Relaxed structures from a DFT study of the step O-H* + MoO2Cl2 → O-MoO2Cl* + HCl on hydroxylated bixbyite In2O3(111), with 3.4 bridging OH per nm²

They can include metastable forms, forms that only their symmetry keeps from distorting, and reference structures, such as a clean host or a free molecule. Many lattices were held, and may come from another functional. Learned potentials proposed many of the starting structures, and made any amorphous part.

A slab (1 Cl, 11 H, 48 In, 1 Mo and 80 O atoms), relaxed in r2SCAN+rVV10 with the first 49 atoms held:
141
Lattice="14.3236 0 0 -7.1618 12.4046 0 0 0 23" pbc="T T F"
H 4.276 0.312 4.751
H 11.913 3.546 4.75
H 5.291 8.563 4.75
H 0.086 6.326 5.007
H -1.729 9.163 5.006
H 1.632 9.319 5.007
O 4.125 0.157 5.688
O 12.12 3.493 5.687
O 5.232 8.755 5.69
O -0.043 6.332 5.961
O 1.694 9.202 5.96
O -1.659 9.272 5.96
O 3.449 5.996 6.371
O -3.697 6.417 6.371
O 0.241 12.394 6.371
O 10.528 0.131 6.609
O 8.838 3.029 6.562
O 2.008 3.218 6.608
O 5.363 3.233 6.562
O 7.277 6.14 6.562
O 8.942 9.053 6.609
In -1.904 5.331 6.919
In 3.492 8.091 6.92
In -1.595 11.385 6.919
In 7.031 1.986 7.015
In 9.084 5.096 7.014
In 5.364 5.319 7.014
In 3.666 1.933 7.078
In 10.812 2.209 7.078
In -0.003 8.269 7.139
In 7 8.26 7.078
In 1.7 5.216 7.275
In -3.497 8.32 7.275
In 1.79 11.269 7.275
In 0.347 2.245 7.423
In -5.394 10.978 7.423
In 5.04 11.583 7.422
O 1.87 0.644 7.567
O 12.826 1.298 7.566
O 6.782 10.46 7.568
O 5.279 0.783 7.946
O 11.002 4.181 7.946
O -0.257 4.351 7.883
O 5.197 7.437 7.945
O 3.517 10.007 7.884
O -3.268 10.448 7.883
O -1.653 7.294 8.055
O 1.667 7.327 8.055
O -0.021 10.185 8.056
O 7.338 2.224 9.095
O 5.462 4.938 9.079
O 8.725 5.18 9.099
O 10.54 1.825 9.316
O 3.476 2.358 9.271
O 7.455 8.201 9.283
O 1.942 4.891 9.442
O -3.911 8.263 9.442
O 1.957 11.65 9.481
O 0.299 2.029 9.596
O -5.563 11.145 9.595
O 5.259 11.647 9.607
In 2.061 0.877 9.911
In 5.401 1.306 9.944
In 12.552 1.353 9.901
In 6.891 10.178 9.922
In 10.497 4.024 9.966
In 5.573 7.063 9.961
In 7.164 4.109 10.135
In 0.007 4.154 10.065
In -3.588 10.326 10.061
In 3.571 10.33 10.094
In 3.818 4.232 10.219
In 1.794 6.944 10.221
In 8.907 6.967 10.233
In -2.06 7.384 10.213
In 0.267 10.484 10.238
In 8.763 1.174 10.327
O -0.284 6.264 10.538
O -1.608 9.529 10.523
O 1.891 9.034 10.573
O -1.921 3.394 10.696
O 5.196 9.04 10.705
O -3.264 12.386 10.695
O 6.86 0.083 10.889
O 10.845 5.905 10.901
O 3.771 6.423 10.877
O 5.583 3.046 11.139
O 6.998 6.01 11.148
O 8.896 3.25 11.176
O 12.711 0.958 12.043
O 1.653 1.005 12.054
O 7.215 10.466 12.054
O 0.28 3.964 12.248
O 3.32 4.096 12.229
O 9.029 7.451 12.242
O -3.908 10.177 12.214
O 3.608 10.678 12.299
O 9.07 0.724 12.461
O 1.497 6.995 12.579
O -1.866 7.618 12.556
O 0.334 10.272 12.556
In -0.331 6.053 12.733
In -1.796 9.678 12.714
In 2.079 9.093 12.803
In -1.656 3.089 12.861
In 5.389 9.402 12.878
In -3.728 12.35 12.858
In -7.114 12.393 12.959
In 7.098 0.082 13.055
In 3.51 6.074 13.096
In 10.664 6.33 13.107
In 10.992 0.211 13.167
In 1.892 2.955 13.248
In 5.194 3.207 13.218
In 7.288 6.28 13.232
In 8.766 9.278 13.228
In 8.957 2.943 13.269
O 3.832 8.126 13.494
O -1.904 11.59 13.546
O 7.003 2.177 13.641
O -1.978 5.072 13.575
O 10.927 2.288 13.748
O 8.966 5.034 13.689
O 5.469 5.255 13.683
O 3.661 1.848 13.811
O 6.94 8.296 13.831
O 5.602 11.43 14.109
O 0.039 1.949 14.166
O -5.455 11.412 14.161
O 2.173 4.803 14.473
O -4.066 8.137 14.459
H -0.101 1.961 15.12
O 1.727 9.567 15.053
H 5.523 11.397 15.069
H -5.374 11.551 15.111
O 3.202 11.947 15.273
O 0.442 12.023 15.251
H 2.331 4.788 15.421
H -4.171 8.015 15.407
Mo 1.782 11.111 15.834
Cl 1.752 10.906 18.089

A slab (1 Cl, 11 H, 48 In, 1 Mo and 80 O atoms), relaxed in rev-vdW-DF2 with the first 49 atoms held:
141
Lattice="14.3236 0 0 -7.1618 12.4046 0 0 0 23" pbc="T T F"
H 4.276 0.312 4.751
H 11.913 3.546 4.75
H 5.291 8.563 4.75
H 0.086 6.326 5.007
H -1.729 9.163 5.006
H 1.632 9.319 5.007
O 4.125 0.157 5.688
O 12.12 3.493 5.687
O 5.232 8.755 5.69
O -0.043 6.332 5.961
O 1.694 9.202 5.96
O -1.659 9.272 5.96
O 3.449 5.996 6.371
O -3.697 6.417 6.371
O 0.241 12.394 6.371
O 10.528 0.131 6.609
O 8.838 3.029 6.562
O 2.008 3.218 6.608
O 5.363 3.233 6.562
O 7.277 6.14 6.562
O 8.942 9.053 6.609
In -1.904 5.331 6.919
In 3.492 8.091 6.92
In -1.595 11.385 6.919
In 7.031 1.986 7.015
In 9.084 5.096 7.014
In 5.364 5.319 7.014
In 3.666 1.933 7.078
In 10.812 2.209 7.078
In -0.003 8.269 7.139
In 7 8.26 7.078
In 1.7 5.216 7.275
In -3.497 8.32 7.275
In 1.79 11.269 7.275
In 0.347 2.245 7.423
In -5.394 10.978 7.423
In 5.04 11.583 7.422
O 1.87 0.644 7.567
O 12.826 1.298 7.566
O 6.782 10.46 7.568
O 5.279 0.783 7.946
O 11.002 4.181 7.946
O -0.257 4.351 7.883
O 5.197 7.437 7.945
O 3.517 10.007 7.884
O -3.268 10.448 7.883
O -1.653 7.294 8.055
O 1.667 7.327 8.055
O -0.021 10.185 8.056
O 7.34 2.222 9.119
O 5.456 4.939 9.102
O 8.726 5.187 9.121
O 10.537 1.83 9.343
O 3.48 2.359 9.296
O 7.451 8.201 9.31
O 1.941 4.892 9.467
O -3.91 8.265 9.468
O 1.957 11.651 9.507
O 0.291 2.025 9.62
O -5.561 11.15 9.619
O 5.261 11.64 9.631
In 2.057 0.882 9.956
In 5.407 1.308 9.965
In 12.545 1.344 9.953
In 10.495 4.031 9.988
In 5.568 7.063 9.983
In 6.896 10.179 9.973
In 0.006 4.15 10.101
In -3.583 10.33 10.098
In 3.569 10.326 10.134
In 7.164 4.112 10.172
In 1.794 6.95 10.248
In -2.057 7.378 10.242
In 3.813 4.231 10.278
In 8.904 6.974 10.291
In 0.26 10.487 10.266
In 8.766 1.175 10.386
O -0.281 6.262 10.592
O 1.884 9.038 10.626
O -1.606 9.525 10.578
O -1.925 3.395 10.749
O -3.259 12.389 10.746
O 5.195 9.036 10.764
O 3.77 6.423 10.937
O 6.86 0.087 10.95
O 10.84 5.907 10.957
O 5.583 3.045 11.198
O 8.899 3.255 11.238
O 6.993 6.014 11.207
O 1.656 1.014 12.122
O 12.704 0.954 12.112
O 7.219 10.462 12.127
O 0.28 3.958 12.309
O 3.319 4.092 12.309
O 9.025 7.455 12.32
O -3.907 10.182 12.275
O 3.61 10.675 12.364
O 9.069 0.733 12.537
O 1.506 6.998 12.641
O -1.867 7.608 12.619
O 0.333 10.282 12.627
In -0.321 6.051 12.819
In -1.794 9.668 12.798
In -1.662 3.087 12.934
In 2.072 9.1 12.891
In -3.723 12.355 12.928
In 5.393 9.396 12.959
In -7.111 12.395 13.049
In 7.095 0.08 13.141
In 3.507 6.078 13.182
In -3.654 6.333 13.191
In 10.987 0.204 13.27
In 5.194 3.198 13.298
In 7.281 6.281 13.312
In 8.775 9.284 13.334
In 8.958 2.948 13.354
In 1.885 2.961 13.358
O 3.826 8.135 13.616
O -1.971 5.07 13.686
O -1.908 11.583 13.659
O 7.002 2.173 13.754
O 8.968 5.04 13.799
O 5.464 5.254 13.793
O 3.656 1.845 13.937
O 10.931 2.283 13.873
O 6.943 8.3 13.957
O 5.599 11.428 14.211
O 0.03 1.952 14.269
O -5.446 11.418 14.263
O 2.135 4.828 14.576
O -4.032 8.155 14.562
H -0.116 1.963 15.233
O 1.679 9.547 15.179
H 5.523 11.391 15.182
H -5.358 11.562 15.223
O 3.196 11.915 15.405
O 0.426 12.03 15.386
H 2.353 4.783 15.523
H -4.19 7.998 15.51
Mo 1.758 11.093 15.977
Cl 1.729 10.882 18.239

A slab (1 Cl, 11 H, 48 In, 1 Mo and 80 O atoms), relaxed in PBEsol with the first 49 atoms held:
141
Lattice="14.3236 0 0 -7.1618 12.4046 0 0 0 23" pbc="T T F"
H 4.276 0.312 4.751
H 11.913 3.546 4.75
H 5.291 8.563 4.75
H 0.086 6.326 5.007
H -1.729 9.163 5.006
H 1.632 9.319 5.007
O 4.125 0.157 5.688
O 12.12 3.493 5.687
O 5.232 8.755 5.69
O -0.043 6.332 5.961
O 1.694 9.202 5.96
O -1.659 9.272 5.96
O 3.449 5.996 6.371
O -3.697 6.417 6.371
O 0.241 12.394 6.371
O 10.528 0.131 6.609
O 8.838 3.029 6.562
O 2.008 3.218 6.608
O 5.363 3.233 6.562
O 7.277 6.14 6.562
O 8.942 9.053 6.609
In -1.904 5.331 6.919
In 3.492 8.091 6.92
In -1.595 11.385 6.919
In 7.031 1.986 7.015
In 9.084 5.096 7.014
In 5.364 5.319 7.014
In 3.666 1.933 7.078
In 10.812 2.209 7.078
In -0.003 8.269 7.139
In 7 8.26 7.078
In 1.7 5.216 7.275
In -3.497 8.32 7.275
In 1.79 11.269 7.275
In 0.347 2.245 7.423
In -5.394 10.978 7.423
In 5.04 11.583 7.422
O 1.87 0.644 7.567
O 12.826 1.298 7.566
O 6.782 10.46 7.568
O 5.279 0.783 7.946
O 11.002 4.181 7.946
O -0.257 4.351 7.883
O 5.197 7.437 7.945
O 3.517 10.007 7.884
O -3.268 10.448 7.883
O -1.653 7.294 8.055
O 1.667 7.327 8.055
O -0.021 10.185 8.056
O 7.332 2.219 9.102
O 5.459 4.944 9.085
O 8.73 5.177 9.104
O 10.541 1.831 9.323
O 3.48 2.355 9.277
O 7.45 8.199 9.288
O 1.94 4.895 9.449
O -3.909 8.264 9.449
O 1.956 11.649 9.487
O 0.298 2.029 9.598
O -5.562 11.145 9.597
O 5.259 11.645 9.609
In 2.061 0.877 9.918
In 5.402 1.307 9.949
In 12.551 1.352 9.91
In 6.89 10.177 9.93
In 10.498 4.025 9.97
In 5.572 7.063 9.964
In 7.163 4.108 10.135
In 0.009 4.153 10.073
In -3.588 10.326 10.069
In 3.571 10.331 10.104
In 3.818 4.233 10.231
In 1.793 6.945 10.231
In 8.905 6.966 10.243
In -2.061 7.383 10.223
In 0.268 10.486 10.245
In 8.762 1.175 10.34
O -1.608 9.53 10.533
O -0.284 6.263 10.551
O 1.89 9.037 10.589
O -1.918 3.393 10.705
O 5.195 9.041 10.715
O -3.265 12.384 10.705
O 6.865 0.086 10.904
O 10.839 5.908 10.911
O 3.77 6.42 10.891
O 5.582 3.05 11.145
O 8.895 3.247 11.18
O 7 6.01 11.151
O 1.659 1.007 12.071
O 12.712 0.961 12.059
O 7.212 10.463 12.071
O 3.332 4.094 12.248
O -3.906 10.18 12.23
O 0.281 3.967 12.265
O 9.02 7.443 12.258
O 3.609 10.676 12.315
O 9.07 0.736 12.483
O 1.499 6.994 12.594
O -1.871 7.619 12.569
O 0.333 10.276 12.571
In -0.333 6.055 12.747
In -1.795 9.682 12.721
In 2.078 9.096 12.823
In -1.655 3.091 12.873
In 5.387 9.4 12.89
In -3.723 12.352 12.872
In -7.11 12.392 12.979
In 7.098 0.085 13.076
In 3.51 6.073 13.114
In 10.663 6.334 13.124
In 10.995 0.214 13.192
In 5.2 3.209 13.23
In 7.287 6.275 13.239
In 8.763 9.274 13.245
In 8.958 2.944 13.277
In 1.898 2.958 13.271
O 3.825 8.128 13.528
O -1.976 5.076 13.602
O -1.902 11.587 13.577
O 7.004 2.178 13.671
O 8.966 5.032 13.714
O 5.47 5.256 13.714
O 3.666 1.849 13.843
O 10.931 2.291 13.777
O 6.936 8.293 13.856
O 5.593 11.432 14.121
O 0.044 1.954 14.176
O -5.452 11.408 14.171
O 2.175 4.808 14.491
O -4.07 8.133 14.476
H -0.094 1.969 15.14
O 1.737 9.585 15.083
H 5.493 11.407 15.089
H -5.372 11.544 15.132
O 0.453 12.038 15.283
O 3.219 11.959 15.32
H 2.404 4.757 15.435
H -4.239 7.97 15.42
Mo 1.792 11.124 15.875
Cl 1.749 10.912 18.122
